Relaxed structures: Fm-3m Pb(100) on P-4m2 Si3Ge(112) [diamond structure (110)]

10 cells of Pb(100) on 3 of Si3Ge(112), with [01-3] along [11-1]; the film is strained by +4.6% and −1.2% in the plane and −2.9% along its normal. The learned potential PET-MAD placed the film on the substrate, for up to three pairs of terminations. DFT then relaxed up to 6 Å on each side of the interface, with the rest of the substrate held and the rest of the film rigid, and the same atoms of each slab alone.

The interface (Ge36H12Pb50Si108), relaxed in r2SCAN+rVV10:
206
Lattice="0 7.7543 0 -16.4109 0 0 0 0 48" pbc="T T F"
H -12.831 1.839 6.637
H -7.36 1.839 6.637
H -1.89 1.839 6.637
H -15.883 3.796 6.623
H -10.412 3.796 6.623
H -4.942 3.796 6.623
H -12.786 5.804 6.607
H -7.316 5.804 6.607
H -1.846 5.804 6.607
H -15.926 7.722 6.65
H -10.456 7.722 6.65
H -4.986 7.722 6.65
Si -15.004 3.798 7.83
Si -9.533 3.798 7.83
Si -4.063 3.798 7.83
Ge -13.694 5.775 7.847
Ge -8.224 5.775 7.847
Ge -2.753 5.775 7.847
Si -13.688 1.865 7.864
Si -8.218 1.865 7.864
Si -2.747 1.865 7.864
Si -15.058 7.719 7.866
Si -9.588 7.719 7.866
Si -4.117 7.719 7.866
Si -12.296 1.853 9.751
Si -6.826 1.853 9.751
Si -1.355 1.853 9.751
Ge -16.405 3.818 9.759
Ge -10.935 3.818 9.759
Ge -5.465 3.818 9.759
Si -12.314 5.774 9.786
Si -6.844 5.774 9.786
Si -1.374 5.774 9.786
Si -10.944 7.686 9.778
Si -5.474 7.686 9.778
Si -0.004 7.686 9.778
Ge -13.676 1.874 11.702
Ge -8.206 1.874 11.702
Ge -2.736 1.874 11.702
Si -15.045 3.836 11.726
Si -9.575 3.836 11.726
Si -4.104 3.836 11.726
Si -13.674 5.747 11.707
Si -8.204 5.747 11.707
Si -2.733 5.747 11.707
Si -15.037 7.663 11.683
Si -9.567 7.663 11.683
Si -4.096 7.663 11.683
Si -10.941 3.805 13.639
Si -5.47 3.805 13.639
Si 0 3.805 13.639
Si -12.308 5.724 13.62
Si -6.838 5.724 13.62
Si -1.368 5.724 13.62
Ge -10.941 7.682 13.639
Ge -5.47 7.682 13.639
Ge 0 7.682 13.639
Si -12.308 1.885 13.658
Si -6.838 1.885 13.658
Si -1.368 1.885 13.658
Si -13.676 1.875 15.578
Si -8.205 1.875 15.578
Si -2.735 1.875 15.578
Si -15.043 3.794 15.559
Si -9.573 3.794 15.559
Si -4.103 3.794 15.559
Ge -13.676 5.752 15.578
Ge -8.205 5.752 15.578
Ge -2.735 5.752 15.578
Si -15.043 7.71 15.597
Si -9.573 7.71 15.597
Si -4.103 7.71 15.597
Si -12.308 1.865 17.497
Si -6.838 1.865 17.497
Si -1.368 1.865 17.497
Ge -10.941 3.823 17.516
Ge -5.47 3.823 17.516
Ge 0 3.823 17.516
Si -12.308 5.781 17.535
Si -6.838 5.781 17.535
Si -1.368 5.781 17.535
Si -10.941 7.7 17.516
Si -5.47 7.7 17.516
Si 0 7.7 17.516
Si -15.043 7.69 19.436
Si -9.573 7.69 19.436
Si -4.103 7.69 19.436
Ge -13.676 1.893 19.455
Ge -8.205 1.893 19.455
Ge -2.735 1.893 19.455
Si -15.043 3.851 19.474
Si -9.573 3.851 19.474
Si -4.103 3.851 19.474
Si -13.676 5.77 19.455
Si -8.205 5.77 19.455
Si -2.735 5.77 19.455
Si -12.308 1.922 21.413
Si -6.838 1.922 21.413
Si -1.368 1.922 21.413
Si -10.941 3.841 21.393
Si -5.47 3.841 21.393
Si 0 3.841 21.393
Si -12.308 5.76 21.374
Si -6.838 5.76 21.374
Si -1.368 5.76 21.374
Ge -10.941 7.718 21.393
Ge -5.47 7.718 21.393
Ge 0 7.718 21.393
Si -13.676 1.911 23.332
Si -8.205 1.911 23.332
Si -2.735 1.911 23.332
Si -15.043 3.831 23.313
Si -9.573 3.831 23.313
Si -4.103 3.831 23.313
Ge -13.676 5.789 23.332
Ge -8.205 5.789 23.332
Ge -2.735 5.789 23.332
Si -15.043 7.746 23.351
Si -9.573 7.746 23.351
Si -4.103 7.746 23.351
Si -12.324 1.899 25.282
Si -6.845 1.886 25.259
Si -1.376 1.887 25.252
Ge -10.944 3.846 25.264
Ge -5.481 3.847 25.265
Ge -0.001 3.849 25.284
Si -12.309 5.822 25.304
Si -6.834 5.805 25.276
Si -1.351 5.817 25.282
Si -16.397 7.744 25.287
Si -10.929 7.734 25.302
Si -5.487 7.726 25.251
Si -15.062 0.024 27.244
Ge -2.807 1.886 27.161
Si -9.529 3.841 27.181
Si -4.103 3.875 27.211
Si -8.171 5.745 27.205
Si -2.753 5.804 27.163
Si -13.695 5.852 27.221
Si -9.531 7.675 27.226
Si -4.169 7.659 27.186
Ge -8.16 1.868 27.263
Ge -13.689 1.98 27.273
Si -15.061 3.951 27.267
Si -12.186 1.999 29.14
Si -1.48 2.076 29.127
Si -10.855 3.927 29.093
Si -0.16 3.999 29.076
Si -12.294 5.786 29.099
Ge -0.106 0.088 29.153
Si -6.697 1.815 29.181
Si -5.358 3.738 29.195
Si -6.918 5.552 29.208
Si -1.526 5.925 29.156
Ge -10.924 7.731 29.169
Ge -5.415 7.514 29.257
Pb -8.959 4.425 31.059
Pb -3.175 7.12 31.113
Pb -3.325 2.646 31.169
Pb -13.479 5.635 31.566
Pb -15.495 0.482 31.712
Pb -7.528 1.628 31.784
Pb -12.841 2.392 31.773
Pb -16.253 3.803 31.794
Pb -10.1 7.315 31.818
Pb -5.607 5.254 31.906
Pb -11.225 4.742 33.995
Pb -12.741 0.053 34.105
Pb -1.362 1.653 34.121
Pb -3.008 4.779 34.1
Pb -4.766 0.106 34.219
Pb -9.768 1.759 34.242
Pb -16.363 6.282 34.174
Pb -6.237 3.189 34.293
Pb -7.887 6.316 34.261
Pb -14.53 3.214 34.45
Pb -15.358 0.892 36.554
Pb -7.153 0.892 36.554
Pb -12.076 2.442 36.554
Pb -3.87 2.442 36.554
Pb -8.794 3.993 36.554
Pb -0.588 3.993 36.554
Pb -13.717 5.544 36.554
Pb -5.511 5.544 36.554
Pb -10.435 7.095 36.554
Pb -2.229 7.095 36.554
Pb -12.894 0.117 39.049
Pb -4.688 0.117 39.049
Pb -9.612 1.668 39.049
Pb -1.406 1.668 39.049
Pb -14.535 3.219 39.049
Pb -6.329 3.219 39.049
Pb -11.253 4.769 39.049
Pb -3.047 4.769 39.049
Pb -16.176 6.32 39.049
Pb -7.971 6.32 39.049
Pb -15.36 0.891 41.351
Pb -7.154 0.891 41.351
Pb -12.078 2.441 41.351
Pb -3.872 2.441 41.351
Pb -8.795 3.992 41.351
Pb -0.59 3.992 41.351
Pb -13.719 5.543 41.351
Pb -5.513 5.543 41.351
Pb -10.437 7.094 41.351
Pb -2.231 7.094 41.351

The strained slab of Fm-3m Pb(100) alone (Pb50), relaxed in r2SCAN+rVV10:
50
Lattice="0 7.7543 0 -16.4109 0 0 0 0 23.04" pbc="T T F"
Pb -15.377 0.941 6.86
Pb -7.171 0.941 6.86
Pb -12.095 2.492 6.86
Pb -3.889 2.492 6.86
Pb -8.812 4.043 6.86
Pb -0.607 4.043 6.86
Pb -13.736 5.593 6.86
Pb -5.53 5.593 6.86
Pb -10.454 7.144 6.86
Pb -2.248 7.144 6.86
Pb -12.914 0.166 9.099
Pb -4.708 0.166 9.099
Pb -9.632 1.716 9.099
Pb -1.426 1.716 9.099
Pb -14.555 3.267 9.099
Pb -6.349 3.267 9.099
Pb -11.273 4.818 9.099
Pb -3.067 4.818 9.099
Pb -16.196 6.369 9.099
Pb -7.99 6.369 9.099
Pb -15.378 0.94 11.512
Pb -7.173 0.94 11.512
Pb -12.096 2.491 11.512
Pb -3.89 2.491 11.512
Pb -8.814 4.042 11.512
Pb -0.608 4.042 11.512
Pb -13.737 5.592 11.512
Pb -5.532 5.592 11.512
Pb -10.455 7.143 11.512
Pb -2.249 7.143 11.512
Pb -12.914 0.165 14.008
Pb -4.708 0.165 14.008
Pb -9.632 1.716 14.008
Pb -1.426 1.716 14.008
Pb -14.555 3.267 14.008
Pb -6.349 3.267 14.008
Pb -11.273 4.818 14.008
Pb -3.067 4.818 14.008
Pb -16.196 6.369 14.008
Pb -7.99 6.369 14.008
Pb -15.38 0.939 16.309
Pb -7.174 0.939 16.309
Pb -12.098 2.49 16.309
Pb -3.892 2.49 16.309
Pb -8.816 4.04 16.309
Pb -0.61 4.04 16.309
Pb -13.739 5.591 16.309
Pb -5.533 5.591 16.309
Pb -10.456 7.142 16.309
Pb -2.251 7.142 16.309
